Relaxed crystal structures

ErOs2Si2 (I4/mmm), relaxed in PBE:
{"group": "I4/mmm", "cell": {"a": 4.158, "c": 9.646}, "sites": [["Er", "2a", 0, 0, 0], ["Os", "4d", 0, 0.5, 0.25], ["Si", "4e", 0, 0, 0.3733]]}

ErPt2Si2 (P4/nmm), relaxed in PBE:
{"group": "P4/nmm", "origin": 2, "cell": {"a": 4.173, "c": 9.903}, "sites": [["Er", "2c", 0.25, 0.25, 0.7477], ["Pt", "2a", 0.75, 0.25, 0], ["Pt", "2c", 0.25, 0.25, 0.3749], ["Si", "2b", 0.75, 0.25, 0.5], ["Si", "2c", 0.25, 0.25, 0.1347]]}

ErIrPtSi2 (P4/nmm), relaxed in PBE:
{"group": "P4/nmm", "origin": 2, "cell": {"a": 4.149, "c": 9.889}, "sites": [["Er", "2c", 0.25, 0.25, 0.7401], ["Pt", "2a", 0.75, 0.25, 0], ["Ir", "2c", 0.25, 0.25, 0.3742], ["Si", "2b", 0.75, 0.25, 0.5], ["Si", "2c", 0.25, 0.25, 0.1384]]}

ErIr3Si2 (Imma), relaxed in PBE:
{"group": "Imma", "cell": {"a": 7.219, "b": 9.649, "c": 5.559}, "sites": [["Er", "4e", 0, 0.25, 0.7918], ["Ir", "4c", 0.25, 0.25, 0.25], ["Ir", "8f", 0.2163, 0, 0], ["Si", "8h", 0, 0.0792, 0.3045]]}

ErOs3Si2 (Imma), relaxed in PBE:
{"group": "Imma", "cell": {"a": 7.344, "b": 9.559, "c": 5.526}, "sites": [["Er", "4e", 0, 0.25, 0.7706], ["Os", "4c", 0.25, 0.25, 0.25], ["Os", "8f", 0.223, 0, 0], ["Si", "8h", 0, 0.0805, 0.2966]]}

ErIr2Si2 (P4/nmm), relaxed in PBE:
{"group": "P4/nmm", "origin": 2, "cell": {"a": 4.11, "c": 9.86}, "sites": [["Er", "2c", 0.25, 0.25, 0.7466], ["Ir", "2a", 0.75, 0.25, 0], ["Ir", "2c", 0.25, 0.25, 0.3705], ["Si", "2b", 0.75, 0.25, 0.5], ["Si", "2c", 0.25, 0.25, 0.1313]]}

Er2Ir3PtSi4 (P-4m2), relaxed in PBE:
{"group": "P-4m2", "cell": {"a": 4.089, "c": 10.024}, "sites": [["Er", "2g", 0, 0.5, 0.7421], ["Pt", "1a", 0, 0, 0], ["Ir", "1b", 0.5, 0.5, 0], ["Ir", "2g", 0, 0.5, 0.3717], ["Si", "1c", 0.5, 0.5, 0.5], ["Si", "1d", 0, 0, 0.5], ["Si", "2g", 0, 0.5, 0.1381]]}

ErPt3Si (P4mm), relaxed in PBE:
{"group": "P4mm", "cell": {"a": 4.023, "c": 5.506}, "sites": [["Er", "1b", 0.5, 0.5, 0.147], ["Pt", "2c", 0.5, 0, 0.6394], ["Pt", "1a", 0, 0, -0.0065], ["Si", "1a", 0, 0, 0.4046]]}

ErRhIrSi2 (P4/nmm), relaxed in PBE:
{"group": "P4/nmm", "origin": 2, "cell": {"a": 4.11, "c": 9.826}, "sites": [["Er", "2c", 0.25, 0.25, 0.7455], ["Rh", "2a", 0.75, 0.25, 0], ["Ir", "2c", 0.25, 0.25, 0.3696], ["Si", "2b", 0.75, 0.25, 0.5], ["Si", "2c", 0.25, 0.25, 0.1293]]}

ErScIr4Si4 (P4mm), relaxed in PBE:
{"group": "P4mm", "cell": {"a": 4.081, "c": 9.828}, "sites": [["Er", "1a", 0, 0, 0.745], ["Sc", "1b", 0.5, 0.5, 0.2519], ["Ir", "2c", 0.5, 0, -0.0009], ["Ir", "1a", 0, 0, 0.3651], ["Ir", "1b", 0.5, 0.5, 0.6259], ["Si", "2c", 0.5, 0, 0.4931], ["Si", "1a", 0, 0, 0.1296], ["Si", "1b", 0.5, 0.5, 0.8666]]}

Er2Ir3Si5 (Ibam), relaxed in PBE:
{"group": "Ibam", "cell": {"a": 9.997, "b": 11.403, "c": 5.809}, "sites": [["Er", "8j", 0.2713, 0.3691, 0], ["Ir", "8j", 0.1147, 0.1398, 0], ["Ir", "4b", 0.5, 0, 0.25], ["Si", "4a", 0, 0, 0.25], ["Si", "8g", 0, 0.2742, 0.25], ["Si", "8j", 0.3441, 0.1057, 0]]}

ErScIr4Si4 (Pmma), relaxed in PBE:
{"group": "Pmma", "cell": {"a": 5.773, "b": 5.775, "c": 9.821}, "sites": [["Er", "2e", 0.25, 0, 0.7473], ["Sc", "2f", 0.25, 0.5, 0.2548], ["Ir", "4g", 0, 0.2509, 0], ["Si", "4h", 0, 0.2543, 0.5], ["Ir", "2e", 0.25, 0, 0.3712], ["Si", "2e", 0.25, 0, 0.1321], ["Ir", "2f", 0.25, 0.5, 0.6319], ["Si", "2f", 0.25, 0.5, 0.869]]}
